Relaxed crystal structures

Au2O3Se3S (P1), relaxed in r2SCAN+rVV10:
{"group": "P1", "cell": {"a": 17.95, "b": 7.347, "c": 9.424, "alpha": 97.95, "beta": 83.99, "gamma": 89.77}, "sites": [["Se", "1a", 0.6686, 0.152, 0.587], ["Se", "1a", 0.6685, 0.6454, 0.5913], ["Au", "1a", 0.7651, 0.397, 0.5813], ["Au", "1a", 0.7617, 0.8957, 0.571], ["Se", "1a", 0.8601, 0.1359, 0.5515], ["Se", "1a", 0.8587, 0.6487, 0.5653], ["Se", "1a", 0.8626, 0.0979, 0.296], ["Se", "1a", 0.8629, 0.6027, 0.3075], ["Au", "1a", 0.9545, 0.3401, 0.2379], ["Au", "1a", 0.9549, 0.8374, 0.2352], ["Se", "1a", 0.0476, 0.0792, 0.1767], ["Se", "1a", 0.0465, 0.5747, 0.1644], ["Se", "1a", 0.0452, 1.0314, 0.9223], ["Se", "1a", 0.0467, 0.5333, 0.9077], ["Au", "1a", 0.1414, 0.2758, 0.8912], ["Au", "1a", 0.1432, 0.778, 0.8922], ["Se", "1a", 0.2372, 1.0267, 0.878], ["Se", "1a", 0.236, 0.5205, 0.8726], ["Au", "1a", 0.2378, 0.0695, 0.1374], ["Au", "1a", 0.2394, 0.5743, 0.1317], ["Se", "1a", 0.239, 0.1142, 0.3973], ["Se", "1a", 0.241, 0.6267, 0.3912], ["Au", "1a", 0.3307, 0.3653, 0.3722], ["Au", "1a", 0.336, 0.8674, 0.3754], ["Se", "1a", 0.4281, 0.1172, 0.3491], ["Se", "1a", 0.4284, 0.6056, 0.3559], ["Se", "1a", 0.4401, 0.0652, 0.0876], ["Se", "1a", 0.4396, 0.5555, 0.0969], ["Au", "1a", 0.537, 0.3071, 0.0787], ["Au", "1a", 0.5339, 0.8055, 0.071], ["Se", "1a", 0.6298, 0.0514, 0.068], ["Se", "1a", 0.6295, 0.5578, 0.0722], ["Au", "1a", 0.6472, 0.1046, 0.3293], ["Au", "1a", 0.6472, 0.5975, 0.333], ["Se", "1a", 0.5642, 0.869, 0.4223], ["S", "1a", 0.7251, 0.3356, 0.2498], ["S", "1a", 0.8206, 0.7268, 0.9729], ["S", "1a", 0.8463, 0.3243, 0.9095], ["O", "1a", 0.8213, 0.5164, 0.0199], ["O", "1a", 0.7738, 0.8207, 0.0967], ["O", "1a", 0.8983, 0.7796, 0.9626], ["O", "1a", 0.7865, 0.7103, 0.8385], ["O", "1a", 0.8751, 0.2141, 1.0088], ["O", "1a", 0.7776, 0.2572, 0.8541], ["O", "1a", 0.9022, 0.3777, 0.8013], ["S", "1a", 0.0686, 0.4625, 0.51], ["S", "1a", 0.0558, 0.8689, 0.5646], ["O", "1a", 0.0648, 0.6687, 0.4566], ["O", "1a", 0.1135, 0.3636, 0.3859], ["O", "1a", -0.0086, 0.4074, 0.5277], ["O", "1a", 0.1061, 0.4868, 0.6402], ["O", "1a", 0.0381, 0.9887, 0.4627], ["O", "1a", 0.1282, 0.9004, 0.6177], ["O", "1a", -0.0045, 0.8436, 0.6745], ["S", "1a", 0.4187, 0.6939, 0.7595], ["S", "1a", 0.4674, 0.3042, 0.6877], ["O", "1a", 0.4253, 0.4797, 0.7972], ["O", "1a", 0.3685, 0.7724, 0.8844], ["O", "1a", 0.4938, 0.7626, 0.7542], ["O", "1a", 0.3836, 0.6778, 0.6259], ["O", "1a", 0.5036, 0.2122, 0.7887], ["O", "1a", 0.4049, 0.2036, 0.6285], ["O", "1a", 0.5171, 0.381, 0.5805]]}

Au2O3Se3S (P-1), relaxed in r2SCAN+rVV10:
{"group": "P-1", "cell": {"a": 5.686, "b": 8.679, "c": 8.367, "alpha": 108.35, "beta": 117.2, "gamma": 81.77}, "sites": [["Au", "1a", 0, 0, 0], ["Au", "2i", 0.3502, 0.3357, 0.0204], ["Au", "1b", 0, 0, 0.5], ["Se", "2i", 0.4694, 0.0845, 0.1335], ["Se", "2i", 0.8032, 0.4418, 0.1367], ["Se", "2i", 0.1171, 0.7573, 0.1237], ["S", "2i", 0.085, 0.2492, 0.4917], ["O", "2i", 0.3181, 0.3295, 0.6727], ["O", "2i", -0.1542, 0.3485, 0.4709], ["O", "2i", 0.1529, 0.2278, 0.3343]]}

Au2O3Se3S (P21/m), relaxed in HSE06+D3:
{"group": "P2_1/m", "cell": {"a": 6.682, "b": 7.348, "c": 6.896, "beta": 101.18}, "sites": [["Au", "2a", 0, 0, 0], ["Au", "2e", 0.0016, 0.25, 0.5074], ["O", "2e", 0.3406, 0.25, 0.0438], ["O", "4f", 0.4305, 0.0841, 0.7683], ["Se", "2e", 0.7802, 0.25, 0.0775], ["Se", "4f", 0.1711, 0.4979, 0.3534], ["S", "2e", 0.4479, 0.25, 0.8811]]}

Au2O3Se3S (P1), relaxed in HSE06+D3:
{"group": "P1", "cell": {"a": 17.651, "b": 7.303, "c": 9.39, "alpha": 98.05, "beta": 83.31, "gamma": 89.88}, "sites": [["Se", "1a", 0.6686, 0.152, 0.587], ["Se", "1a", 0.6684, 0.6459, 0.5917], ["Au", "1a", 0.7659, 0.3972, 0.5798], ["Au", "1a", 0.7625, 0.8962, 0.5699], ["Se", "1a", 0.8618, 0.1362, 0.5474], ["Se", "1a", 0.8601, 0.6492, 0.5612], ["Se", "1a", 0.8636, 0.0978, 0.293], ["Se", "1a", 0.8642, 0.6027, 0.305], ["Au", "1a", 0.9566, 0.34, 0.235], ["Au", "1a", 0.9572, 0.8376, 0.2331], ["Se", "1a", 0.0506, 0.0793, 0.1729], ["Se", "1a", 0.0499, 0.5748, 0.1627], ["Se", "1a", 0.0486, 0.0306, 0.9197], ["Se", "1a", 0.0502, 0.5328, 0.9074], ["Au", "1a", 0.1456, 0.275, 0.8879], ["Au", "1a", 0.1476, 0.7777, 0.8901], ["Se", "1a", 0.2424, 0.0269, 0.8746], ["Se", "1a", 0.2409, 0.5198, 0.8695], ["Au", "1a", 0.2419, 0.0715, 0.1352], ["Au", "1a", 0.2438, 0.5724, 0.1294], ["Se", "1a", 0.2407, 0.114, 0.3962], ["Se", "1a", 0.2431, 0.627, 0.39], ["Au", "1a", 0.3331, 0.3663, 0.3751], ["Au", "1a", 0.3387, 0.8686, 0.3784], ["Se", "1a", 0.4315, 0.1191, 0.3535], ["Se", "1a", 0.4317, 0.6067, 0.3593], ["Se", "1a", 0.4433, 0.0659, 0.0942], ["Se", "1a", 0.4428, 0.5562, 0.1018], ["Au", "1a", 0.541, 0.3074, 0.0806], ["Au", "1a", 0.5381, 0.806, 0.0733], ["Se", "1a", 0.6348, 0.0521, 0.0683], ["Se", "1a", 0.6343, 0.5579, 0.073], ["Au", "1a", 0.6499, 0.1049, 0.3292], ["Au", "1a", 0.6496, 0.5982, 0.3335], ["Se", "1a", 0.5653, 0.8696, 0.422], ["S", "1a", 0.7291, 0.3367, 0.2507], ["S", "1a", 0.8246, 0.7234, 0.9694], ["S", "1a", 0.8484, 0.3198, 0.9073], ["O", "1a", 0.8249, 0.5142, 0.0146], ["O", "1a", 0.7771, 0.8179, 0.0938], ["O", "1a", 0.9032, 0.776, 0.9586], ["O", "1a", 0.7905, 0.7092, 0.8358], ["O", "1a", 0.8768, 0.2108, 0.0072], ["O", "1a", 0.7783, 0.2545, 0.855], ["O", "1a", 0.9055, 0.3675, 0.7969], ["S", "1a", 0.0697, 0.4636, 0.5084], ["S", "1a", 0.0579, 0.8713, 0.5611], ["O", "1a", 0.0662, 0.6693, 0.4575], ["O", "1a", 0.1161, 0.3654, 0.3846], ["O", "1a", 0.9916, 0.4077, 0.5242], ["O", "1a", 0.1061, 0.486, 0.6392], ["O", "1a", 0.0429, 0.9882, 0.4561], ["O", "1a", 0.1306, 0.9013, 0.6154], ["O", "1a", 0.9953, 0.8536, 0.6707], ["S", "1a", 0.424, 0.6998, 0.7633], ["S", "1a", 0.4678, 0.3071, 0.6928], ["O", "1a", 0.4285, 0.4867, 0.8005], ["O", "1a", 0.3734, 0.7815, 0.8882], ["O", "1a", 0.5007, 0.7645, 0.7578], ["O", "1a", 0.3896, 0.6863, 0.6299], ["O", "1a", 0.5033, 0.2132, 0.793], ["O", "1a", 0.4034, 0.2113, 0.6362], ["O", "1a", 0.5194, 0.3781, 0.5835]]}
